Relaxed structures from a DFT study of Ge on Al's site at the antiphase boundary on (110) in NiAl (Pm-3m)

They can include metastable forms and reference structures, such as a clean host or a free molecule. Learned potentials proposed many of the starting structures, and made any amorphous part.

A guest at one site (Al71GeNi72), relaxed in r2SCAN:
144
Lattice="0 8.1003 0 -8.5917 0 0 -1.4319 -2.842 24.3886" pbc="T T T"
Al -7.165 0.419 0.954
Al -4.301 0.419 0.953
Al -1.437 0.419 0.953
Ni -8.597 2.444 0.958
Ni -5.733 2.445 0.958
Ni -2.869 2.444 0.957
Al -7.165 4.469 0.954
Al -4.301 4.469 0.953
Al -1.437 4.469 0.953
Ni -8.597 6.494 0.954
Ni -5.733 6.495 0.955
Ni -2.869 6.494 0.954
Ni -8.598 0.418 2.981
Ni -5.732 0.418 2.981
Ni -2.869 0.418 2.98
Al -7.165 2.444 2.981
Al -4.301 2.445 2.98
Al -1.437 2.444 2.98
Ni -8.598 4.468 2.98
Ni -5.732 4.468 2.979
Ni -2.869 4.468 2.979
Al -7.165 6.495 2.976
Al -4.3 6.495 2.976
Al -1.438 6.495 2.976
Al -7.165 0.428 5.006
Al -4.3 0.427 5.008
Al -1.439 0.427 5.008
Ni -8.599 2.451 5.004
Ni -5.732 2.451 5.004
Ni -2.87 2.452 5.003
Al -7.165 4.476 5.004
Al -4.3 4.477 5.006
Al -1.439 4.477 5.006
Ni -8.599 6.501 4.995
Ni -5.732 6.5 4.995
Ni -2.869 6.502 4.997
Ni -8.6 0.44 7.032
Ni -5.732 0.44 7.032
Ni -2.87 0.442 7.04
Al -7.165 2.46 7.03
Al -4.305 2.459 7.034
Al -1.434 2.46 7.034
Ni -8.6 4.492 7.027
Ni -5.732 4.492 7.028
Ni -2.87 4.49 7.036
Al -7.165 6.51 7.016
Al -4.299 6.51 7.026
Al -1.44 6.51 7.026
Al -7.165 0.4 9.043
Al -7.165 4.482 9.04
Ni -8.596 6.491 9.048
Ni -5.734 6.491 9.048
Al -4.301 0.415 9.066
Al -1.438 0.415 9.066
Ni -8.589 2.44 9.075
Ni -5.742 2.441 9.075
Ni -2.869 2.44 9.052
Al -4.301 4.466 9.063
Al -1.438 4.465 9.062
Ni -2.87 6.49 9.058
Ge -7.166 2.439 11.046
Al -4.278 2.437 11.045
Al -1.461 2.437 11.045
Al -7.165 6.491 11.039
Al -4.311 6.486 11.037
Al -1.428 6.487 11.037
Ni -8.585 0.423 11.074
Ni -5.745 0.423 11.074
Ni -2.869 0.399 11.075
Ni -8.587 4.448 11.065
Ni -5.742 4.447 11.065
Ni -2.869 4.46 11.07
Ni -7.164 -0.391 13.211
Ni -4.306 -0.382 13.196
Ni -1.432 -0.382 13.195
Al -8.605 1.631 13.243
Al -5.722 1.632 13.244
Al -2.868 1.631 13.24
Ni -7.164 3.656 13.18
Ni -4.295 3.667 13.198
Ni -1.442 3.667 13.198
Al -8.596 5.682 13.231
Al -5.731 5.681 13.231
Al -2.868 5.691 13.229
Al -8.597 -0.397 15.209
Al -5.731 -0.396 15.21
Al -2.868 -0.395 15.205
Ni -7.164 1.629 15.212
Ni -4.295 1.631 15.228
Ni -1.44 1.631 15.228
Al -8.595 3.655 15.201
Al -5.733 3.655 15.201
Al -2.868 3.658 15.207
Ni -7.164 5.679 15.217
Ni -4.3 5.68 15.217
Ni -1.436 5.681 15.217
Ni -7.163 -0.419 17.238
Ni -4.3 -0.423 17.234
Ni -1.435 -0.422 17.234
Al -8.594 1.611 17.245
Al -5.734 1.611 17.245
Ni -7.163 3.63 17.226
Ni -4.299 3.628 17.232
Ni -1.436 3.628 17.232
Al -8.596 5.66 17.244
Al -5.732 5.66 17.244
Al -2.868 5.661 17.245
Al -2.868 1.609 17.251
Al -8.597 -0.408 19.264
Al -5.731 -0.408 19.264
Al -2.868 -0.408 19.264
Ni -7.164 1.617 19.273
Ni -4.301 1.618 19.272
Ni -1.435 1.618 19.273
Al -8.595 3.643 19.261
Al -5.733 3.643 19.261
Al -2.868 3.642 19.263
Ni -7.164 5.669 19.27
Ni -4.3 5.667 19.271
Ni -1.436 5.667 19.271
Al -8.596 -2.425 21.291
Al -5.733 -2.425 21.292
Al -2.869 -2.425 21.292
Ni -7.164 -0.399 21.292
Ni -4.301 -0.398 21.292
Ni -1.437 -0.398 21.292
Al -8.596 1.625 21.292
Al -5.733 1.625 21.293
Al -2.869 1.625 21.292
Ni -7.165 3.651 21.289
Ni -4.301 3.652 21.29
Ni -1.436 3.652 21.289
Ni -7.165 -2.425 23.314
Ni -4.3 -2.425 23.314
Ni -1.436 -2.425 23.314
Al -8.597 -0.4 23.318
Al -5.732 -0.4 23.318
Al -2.869 -0.4 23.318
Ni -7.165 1.625 23.314
Ni -4.301 1.625 23.314
Ni -1.436 1.625 23.314
Al -8.596 3.651 23.316
Al -5.733 3.651 23.316
Al -2.869 3.651 23.316

A guest at one site (Al71GeNi72), relaxed in r2SCAN:
144
Lattice="0 8.1003 0 -8.5917 0 0 -1.4319 -2.842 24.3886" pbc="T T T"
Al -7.165 0.419 0.956
Al -4.301 0.419 0.955
Al -1.437 0.418 0.955
Ni -8.598 2.444 0.956
Ni -5.732 2.444 0.956
Ni -2.869 2.443 0.955
Al -7.165 4.469 0.952
Al -4.3 4.468 0.951
Al -1.438 4.468 0.951
Ni -8.598 6.494 0.956
Ni -5.732 6.494 0.955
Ni -2.869 6.494 0.956
Ni -8.599 0.416 2.985
Ni -5.731 0.416 2.985
Ni -2.869 0.415 2.984
Al -7.165 2.442 2.976
Al -4.299 2.442 2.979
Al -1.438 2.442 2.979
Ni -8.6 4.466 2.976
Ni -5.73 4.466 2.976
Ni -2.869 4.465 2.979
Al -7.165 6.494 2.976
Al -4.299 6.493 2.978
Al -1.439 6.493 2.979
Al -7.165 0.422 5.009
Al -4.306 0.422 5.017
Al -1.433 0.423 5.016
Ni -8.598 2.447 4.995
Ni -5.732 2.447 4.996
Ni -2.87 2.444 5.002
Al -7.165 4.473 4.997
Al -4.298 4.473 5.008
Al -1.441 4.473 5.008
Ni -8.599 6.496 4.994
Ni -5.731 6.495 4.994
Ni -2.869 6.501 5.003
Ni -2.87 0.435 7.035
Al -7.165 2.477 7.004
Al -4.303 2.453 7.027
Al -1.436 2.452 7.027
Ni -8.599 4.484 7.031
Ni -5.732 4.485 7.031
Ni -2.87 4.485 7.043
Al -7.165 6.482 7.003
Al -4.303 6.505 7.027
Al -1.436 6.504 7.027
Ni -8.576 0.436 7.061
Ni -5.757 0.436 7.061
Ge -7.165 0.403 9.071
Al -4.276 0.408 9.065
Al -1.463 0.408 9.065
Ni -8.58 2.416 9.055
Ni -5.75 2.416 9.055
Ni -2.87 2.436 9.051
Al -7.165 4.458 9.064
Al -4.31 4.457 9.063
Al -1.429 4.457 9.062
Ni -8.583 6.498 9.055
Ni -5.748 6.499 9.055
Ni -2.87 6.479 9.052
Al -4.3 2.429 11.036
Al -1.439 2.429 11.036
Al -4.302 6.48 11.036
Al -1.437 6.48 11.036
Ni -8.578 0.401 11.052
Ni -5.75 0.402 11.053
Ni -2.869 0.397 11.076
Al -7.165 2.456 11.06
Ni -8.604 4.449 11.075
Ni -5.726 4.449 11.076
Ni -2.869 4.448 11.066
Al -7.165 6.454 11.064
Ni -7.165 -0.382 13.195
Ni -4.303 -0.373 13.187
Ni -1.434 -0.373 13.187
Al -8.594 1.64 13.232
Al -5.734 1.64 13.232
Al -2.868 1.644 13.233
Ni -7.165 3.678 13.207
Ni -4.301 3.671 13.198
Ni -1.436 3.671 13.198
Al -8.601 5.689 13.241
Al -5.727 5.689 13.241
Al -2.868 5.691 13.23
Al -8.597 -0.387 15.204
Al -5.731 -0.387 15.204
Al -2.868 -0.386 15.2
Ni -7.164 1.638 15.219
Ni -4.301 1.638 15.218
Ni -1.435 1.638 15.218
Al -8.597 3.663 15.209
Al -5.731 3.663 15.208
Al -2.868 3.663 15.205
Ni -7.164 5.689 15.222
Ni -4.296 5.689 15.221
Ni -1.44 5.689 15.221
Ni -7.164 -0.416 17.231
Ni -4.299 -0.415 17.23
Ni -1.436 -0.415 17.23
Al -8.596 1.616 17.245
Al -5.732 1.616 17.245
Al -2.868 1.615 17.244
Ni -7.163 3.635 17.235
Ni -4.298 3.634 17.234
Ni -1.437 3.634 17.234
Al -8.597 5.666 17.246
Al -5.731 5.666 17.246
Al -2.868 5.666 17.247
Al -8.596 -0.404 19.261
Al -5.732 -0.404 19.261
Al -2.868 -0.404 19.262
Ni -7.164 1.622 19.27
Ni -4.3 1.621 19.27
Ni -1.437 1.622 19.27
Al -8.596 3.647 19.263
Al -5.732 3.646 19.263
Al -2.868 3.646 19.264
Ni -7.164 5.672 19.272
Ni -4.3 5.672 19.273
Ni -1.436 5.672 19.273
Al -8.596 -2.422 21.293
Al -5.733 -2.422 21.293
Al -2.869 -2.423 21.293
Ni -7.165 -0.396 21.289
Ni -4.301 -0.396 21.29
Ni -1.436 -0.395 21.29
Al -8.596 1.627 21.291
Al -5.733 1.628 21.291
Al -2.869 1.628 21.291
Ni -7.165 3.654 21.291
Ni -4.301 3.655 21.291
Ni -1.436 3.655 21.291
Ni -7.164 -2.425 23.316
Ni -4.301 -2.424 23.316
Ni -1.437 -2.425 23.316
Al -8.597 -0.399 23.317
Al -5.733 -0.399 23.316
Al -2.868 -0.399 23.316
Ni -7.165 1.626 23.313
Ni -4.3 1.626 23.312
Ni -1.436 1.626 23.313
Al -8.596 3.652 23.318
Al -5.733 3.651 23.317
Al -2.869 3.652 23.317

A guest at one site (Al71GeNi72), relaxed in r2SCAN:
144
Lattice="0 8.1003 0 -8.5917 0 0 -1.4319 -2.842 24.3886" pbc="T T T"
Al -7.164 0.42 0.952
Al -4.3 0.419 0.954
Al -1.438 0.419 0.954
Ni -8.599 2.444 0.959
Ni -5.731 2.444 0.959
Ni -2.869 2.444 0.959
Al -7.165 4.468 0.952
Al -4.3 4.468 0.954
Al -1.438 4.468 0.954
Ni -8.599 6.495 0.951
Ni -5.731 6.495 0.951
Ni -2.869 6.494 0.955
Ni -8.599 0.416 2.977
Ni -5.73 0.416 2.977
Ni -2.869 0.418 2.983
Al -7.164 2.443 2.978
Al -4.305 2.442 2.987
Al -1.432 2.443 2.987
Ni -8.599 4.466 2.977
Ni -5.73 4.466 2.977
Ni -2.869 4.463 2.983
Al -7.165 6.493 2.968
Al -4.298 6.493 2.979
Al -1.439 6.493 2.978
Al -7.165 0.399 4.984
Al -4.302 0.423 5.009
Al -1.437 0.423 5.01
Ni -8.578 2.446 5.021
Ni -5.752 2.446 5.021
Ni -2.869 2.447 4.998
Al -7.165 4.495 4.984
Al -4.301 4.472 5.009
Al -1.437 4.472 5.009
Ni -8.6 6.496 4.995
Ni -5.73 6.496 4.995
Ni -2.869 6.498 5.005
Ni -2.87 0.43 7.038
Ni -8.577 0.455 7.035
Ni -5.754 0.455 7.036
Ge -7.165 2.457 7.028
Al -4.276 2.453 7.026
Al -1.462 2.453 7.026
Ni -8.58 4.468 7.036
Ni -5.751 4.468 7.037
Ni -2.87 4.488 7.038
Al -7.165 6.504 7.025
Al -4.311 6.504 7.026
Al -1.427 6.504 7.026
Ni -8.579 2.432 9.035
Ni -5.751 2.432 9.036
Ni -2.87 6.481 9.044
Al -7.165 0.383 9.089
Al -4.303 0.406 9.062
Al -1.435 0.406 9.062
Ni -2.87 2.429 9.054
Al -7.165 4.477 9.089
Al -4.301 4.455 9.063
Al -1.437 4.455 9.063
Ni -8.599 6.48 9.056
Ni -5.732 6.479 9.056
Al -7.165 2.427 11.04
Al -4.306 2.427 11.03
Al -1.433 2.428 11.03
Al -7.166 6.478 11.047
Al -4.297 6.478 11.036
Al -1.441 6.478 11.036
Ni -8.6 0.395 11.078
Ni -5.73 0.394 11.078
Ni -2.869 0.4 11.069
Ni -8.599 4.447 11.078
Ni -5.73 4.447 11.078
Ni -2.869 4.444 11.07
Ni -7.165 -0.378 13.2
Ni -4.298 -0.379 13.197
Ni -1.44 -0.379 13.197
Al -8.597 1.641 13.233
Al -5.731 1.641 13.233
Al -2.868 1.642 13.23
Ni -7.165 3.672 13.197
Ni -4.301 3.671 13.196
Ni -1.437 3.671 13.196
Al -8.597 5.691 13.236
Al -5.73 5.691 13.236
Al -2.868 5.689 13.232
Al -8.597 -0.386 15.206
Al -5.731 -0.386 15.206
Al -2.868 -0.386 15.206
Ni -7.164 1.639 15.219
Ni -4.299 1.64 15.218
Ni -1.437 1.639 15.218
Al -8.596 3.664 15.205
Al -5.732 3.664 15.205
Al -2.868 3.663 15.204
Ni -7.164 5.689 15.221
Ni -4.299 5.689 15.221
Ni -1.438 5.689 15.221
Ni -7.164 -0.414 17.232
Ni -4.299 -0.414 17.233
Ni -1.436 -0.414 17.233
Al -8.596 1.617 17.245
Al -5.732 1.617 17.245
Al -2.868 1.617 17.245
Ni -7.164 3.636 17.231
Ni -4.299 3.636 17.232
Ni -1.436 3.636 17.231
Al -8.596 5.668 17.246
Al -5.732 5.668 17.246
Al -2.868 5.668 17.247
Al -8.596 -0.403 19.263
Al -5.732 -0.403 19.263
Al -2.868 -0.403 19.264
Ni -7.164 1.623 19.27
Ni -4.301 1.622 19.271
Ni -1.436 1.623 19.271
Al -8.596 3.647 19.262
Al -5.732 3.647 19.262
Al -2.868 3.647 19.262
Ni -7.165 5.673 19.271
Ni -4.301 5.672 19.271
Ni -1.436 5.673 19.271
Al -8.597 -2.422 21.292
Al -5.733 -2.422 21.292
Al -2.869 -2.422 21.292
Ni -7.164 -0.396 21.293
Ni -4.301 -0.395 21.292
Ni -1.437 -0.396 21.293
Al -8.597 1.628 21.292
Al -5.733 1.628 21.291
Al -2.869 1.628 21.291
Ni -7.165 3.655 21.29
Ni -4.301 3.655 21.288
Ni -1.436 3.655 21.29
Ni -7.163 -2.423 23.314
Ni -4.301 -2.423 23.315
Ni -1.437 -2.423 23.314
Al -8.596 -0.398 23.32
Al -5.732 -0.398 23.319
Al -2.869 -0.398 23.319
Ni -7.164 1.627 23.314
Ni -4.301 1.627 23.314
Ni -1.437 1.626 23.314
Al -8.596 3.652 23.316
Al -5.732 3.652 23.315
Al -2.87 3.652 23.315

A guest at one site (Al71GeNi72), relaxed in r2SCAN:
144
Lattice="0 8.1003 0 -8.5917 0 0 -1.4319 -2.842 24.3886" pbc="T T T"
Al -7.164 0.396 0.929
Al -7.165 4.492 0.93
Al -4.302 0.419 0.955
Al -1.436 0.419 0.955
Ni -8.579 2.444 0.977
Ni -5.751 2.445 0.977
Ni -2.869 2.444 0.954
Al -4.302 4.469 0.955
Al -1.436 4.468 0.955
Ni -8.599 6.494 0.952
Ni -5.73 6.494 0.952
Ni -2.869 6.494 0.962
Ni -8.579 0.433 2.98
Ni -5.75 0.434 2.981
Ni -2.869 0.411 2.98
Ge -7.165 2.441 2.977
Al -4.275 2.442 2.979
Al -1.462 2.442 2.979
Ni -8.579 4.447 2.981
Ni -5.751 4.447 2.981
Ni -2.869 4.469 2.98
Al -7.165 6.492 2.978
Al -4.31 6.492 2.978
Al -1.427 6.492 2.978
Al -7.166 0.4 5.033
Al -4.302 0.422 5.007
Al -1.437 0.422 5.006
Ni -8.579 2.446 4.977
Ni -5.751 2.446 4.978
Ni -2.869 2.447 5.001
Al -7.166 4.495 5.033
Al -4.302 4.472 5.007
Al -1.436 4.472 5.007
Ni -8.6 6.497 5.003
Ni -5.731 6.497 5.003
Ni -2.869 6.497 4.993
Ni -8.601 0.434 7.044
Ni -5.731 0.433 7.044
Ni -2.87 0.437 7.036
Al -7.165 2.452 7.025
Al -4.306 2.453 7.018
Al -1.433 2.453 7.018
Ni -8.6 4.484 7.044
Ni -5.732 4.484 7.044
Ni -2.87 4.481 7.036
Al -7.165 6.502 7.035
Al -4.299 6.503 7.025
Al -1.44 6.503 7.025
Ni -8.599 2.431 9.048
Ni -5.732 2.431 9.048
Ni -2.87 2.431 9.049
Al -7.165 0.407 9.068
Al -4.3 0.406 9.066
Al -1.439 0.407 9.066
Al -7.165 4.455 9.068
Al -4.3 4.455 9.066
Al -1.439 4.455 9.066
Ni -8.599 6.481 9.055
Ni -5.731 6.481 9.055
Ni -2.87 6.48 9.052
Al -7.165 2.429 11.036
Al -4.301 2.429 11.037
Al -1.438 2.429 11.036
Al -7.165 6.48 11.039
Al -4.301 6.479 11.04
Al -1.438 6.479 11.04
Ni -8.598 0.397 11.073
Ni -5.731 0.398 11.073
Ni -2.869 0.398 11.074
Ni -8.597 4.448 11.073
Ni -5.732 4.448 11.073
Ni -2.869 4.448 11.073
Ni -7.165 -0.377 13.198
Ni -4.301 -0.378 13.199
Ni -1.436 -0.378 13.199
Al -8.596 1.641 13.232
Al -5.732 1.641 13.232
Al -2.868 1.641 13.233
Ni -7.165 3.673 13.196
Ni -4.301 3.672 13.197
Ni -1.437 3.672 13.197
Al -8.596 5.691 13.233
Al -5.732 5.691 13.234
Al -2.868 5.691 13.234
Al -8.596 -0.386 15.206
Al -5.732 -0.386 15.206
Al -2.868 -0.386 15.206
Ni -7.164 1.64 15.219
Ni -4.3 1.64 15.219
Ni -1.436 1.64 15.219
Al -8.596 3.664 15.204
Al -5.732 3.664 15.204
Al -2.868 3.664 15.204
Ni -7.164 5.689 15.22
Ni -4.3 5.69 15.219
Ni -1.435 5.69 15.219
Ni -7.163 -0.415 17.234
Ni -4.3 -0.414 17.233
Ni -1.436 -0.415 17.234
Al -8.596 1.617 17.245
Al -5.732 1.617 17.245
Al -2.868 1.617 17.245
Ni -7.164 3.636 17.231
Ni -4.299 3.636 17.23
Ni -1.435 3.635 17.231
Al -8.596 5.667 17.246
Al -5.732 5.667 17.245
Al -2.868 5.667 17.245
Al -8.596 -0.403 19.265
Al -5.732 -0.403 19.264
Al -2.869 -0.403 19.264
Ni -7.163 1.623 19.271
Ni -4.3 1.622 19.271
Ni -1.437 1.622 19.271
Al -8.596 3.647 19.261
Al -5.731 3.647 19.26
Al -2.869 3.647 19.26
Ni -7.163 5.673 19.271
Ni -4.3 5.672 19.271
Ni -1.437 5.673 19.271
Al -8.596 -2.421 21.29
Al -5.731 -2.421 21.292
Al -2.87 -2.421 21.292
Ni -7.163 -0.395 21.294
Ni -4.301 -0.395 21.293
Ni -1.439 -0.395 21.294
Al -8.596 1.627 21.29
Al -5.731 1.628 21.292
Al -2.87 1.628 21.292
Ni -7.162 3.655 21.286
Ni -4.301 3.655 21.289
Ni -1.439 3.655 21.286
Ni -7.162 -2.424 23.309
Ni -4.3 -2.421 23.317
Ni -1.439 -2.424 23.309
Al -8.596 -0.398 23.317
Al -5.737 -0.398 23.325
Al -2.865 -0.398 23.325
Ni -7.162 1.626 23.309
Ni -4.301 1.624 23.317
Ni -1.439 1.626 23.309
Al -8.596 3.652 23.307
Al -5.73 3.652 23.317
Al -2.871 3.652 23.317

A guest at one site (Al71GeNi72), relaxed in r2SCAN:
144
Lattice="0 8.1003 0 -8.5917 0 0 -1.4319 -2.842 24.3886" pbc="T T T"
Ge -7.165 0.418 0.954
Al -4.275 0.419 0.953
Al -1.462 0.419 0.954
Ni -8.578 2.425 0.956
Ni -5.752 2.426 0.957
Ni -2.869 2.448 0.956
Al -7.165 4.469 0.953
Al -4.311 4.469 0.953
Al -1.427 4.469 0.953
Ni -8.579 6.513 0.956
Ni -5.751 6.513 0.956
Ni -2.869 6.49 0.956
Ni -8.579 0.416 2.96
Ni -5.751 0.416 2.961
Ni -2.869 0.415 2.982
Al -4.301 2.442 2.977
Al -1.436 2.442 2.977
Al -7.165 2.465 3.003
Ni -8.599 4.466 2.984
Ni -5.73 4.466 2.984
Ni -2.869 4.466 2.974
Al -7.165 6.469 3.002
Al -4.302 6.493 2.977
Al -1.436 6.492 2.977
Al -7.165 0.423 5.008
Al -4.305 0.423 5.001
Al -1.434 0.423 5
Ni -8.6 2.447 5.004
Ni -5.731 2.447 5.004
Ni -2.87 2.445 4.997
Al -7.165 4.473 5.018
Al -4.299 4.473 5.008
Al -1.44 4.473 5.008
Ni -8.6 6.498 5.004
Ni -5.731 6.498 5.004
Ni -2.869 6.501 4.997
Ni -8.6 0.434 7.034
Ni -5.732 0.434 7.034
Ni -2.87 0.434 7.036
Al -7.165 2.452 7.027
Al -4.3 2.452 7.025
Al -1.439 2.452 7.025
Ni -8.6 4.484 7.043
Ni -5.732 4.484 7.043
Ni -2.87 4.484 7.04
Al -7.165 6.504 7.027
Al -4.3 6.503 7.025
Al -1.439 6.503 7.025
Al -7.165 0.405 9.063
Al -4.301 0.405 9.064
Al -1.438 0.405 9.064
Ni -8.598 2.43 9.051
Ni -5.733 2.43 9.051
Ni -2.869 2.43 9.051
Al -7.165 4.456 9.067
Al -4.301 4.455 9.068
Al -1.438 4.456 9.068
Ni -8.598 6.48 9.052
Ni -5.733 6.48 9.052
Ni -2.87 6.48 9.052
Al -7.165 2.428 11.037
Al -4.301 2.428 11.038
Al -1.438 2.428 11.038
Al -7.165 6.479 11.038
Al -4.302 6.479 11.038
Al -1.438 6.479 11.038
Ni -8.597 0.397 11.071
Ni -5.733 0.398 11.071
Ni -2.869 0.397 11.072
Ni -8.596 4.447 11.074
Ni -5.733 4.447 11.074
Ni -2.869 4.447 11.075
Ni -7.164 -0.378 13.196
Ni -4.301 -0.378 13.197
Ni -1.437 -0.377 13.197
Al -8.596 1.641 13.232
Al -5.732 1.641 13.232
Al -2.868 1.641 13.232
Ni -7.165 3.672 13.198
Ni -4.301 3.672 13.197
Ni -1.436 3.672 13.198
Al -8.596 5.691 13.234
Al -5.732 5.691 13.234
Al -2.868 5.691 13.234
Al -8.596 -0.387 15.205
Al -5.732 -0.386 15.204
Al -2.868 -0.386 15.204
Ni -7.164 1.639 15.218
Ni -4.3 1.639 15.217
Ni -1.436 1.639 15.218
Al -8.596 3.664 15.206
Al -5.732 3.664 15.204
Al -2.868 3.664 15.204
Ni -7.163 5.689 15.221
Ni -4.3 5.689 15.221
Ni -1.436 5.689 15.221
Ni -7.163 -0.414 17.232
Ni -4.3 -0.414 17.232
Ni -1.436 -0.414 17.232
Al -8.596 1.617 17.244
Al -5.731 1.617 17.243
Al -2.869 1.617 17.243
Ni -7.162 3.636 17.232
Ni -4.3 3.636 17.232
Ni -1.437 3.636 17.232
Al -8.596 5.667 17.248
Al -5.732 5.668 17.247
Al -2.869 5.667 17.247
Al -8.596 -0.404 19.261
Al -5.731 -0.404 19.262
Al -2.869 -0.404 19.262
Ni -7.162 1.623 19.267
Ni -4.3 1.622 19.27
Ni -1.439 1.622 19.266
Al -8.596 3.648 19.26
Al -5.731 3.648 19.262
Al -2.869 3.648 19.263
Ni -7.162 5.673 19.275
Ni -4.3 5.673 19.274
Ni -1.438 5.673 19.275
Al -8.596 -2.422 21.292
Al -5.737 -2.422 21.3
Al -2.864 -2.422 21.3
Ni -7.162 -0.395 21.286
Ni -4.301 -0.398 21.293
Ni -1.439 -0.395 21.286
Al -8.596 1.628 21.281
Al -5.73 1.628 21.292
Al -2.871 1.628 21.292
Ni -7.162 3.655 21.286
Ni -4.3 3.658 21.293
Ni -1.439 3.655 21.286
Ni -7.183 -2.423 23.335
Ni -4.3 -2.423 23.313
Ni -1.418 -2.424 23.335
Al -8.596 -0.375 23.293
Al -5.734 -0.398 23.319
Al -2.868 -0.398 23.319
Ni -7.162 1.627 23.31
Ni -4.3 1.627 23.321
Ni -1.439 1.626 23.31
Al -8.596 3.629 23.293
Al -5.733 3.653 23.318
Al -2.868 3.652 23.319
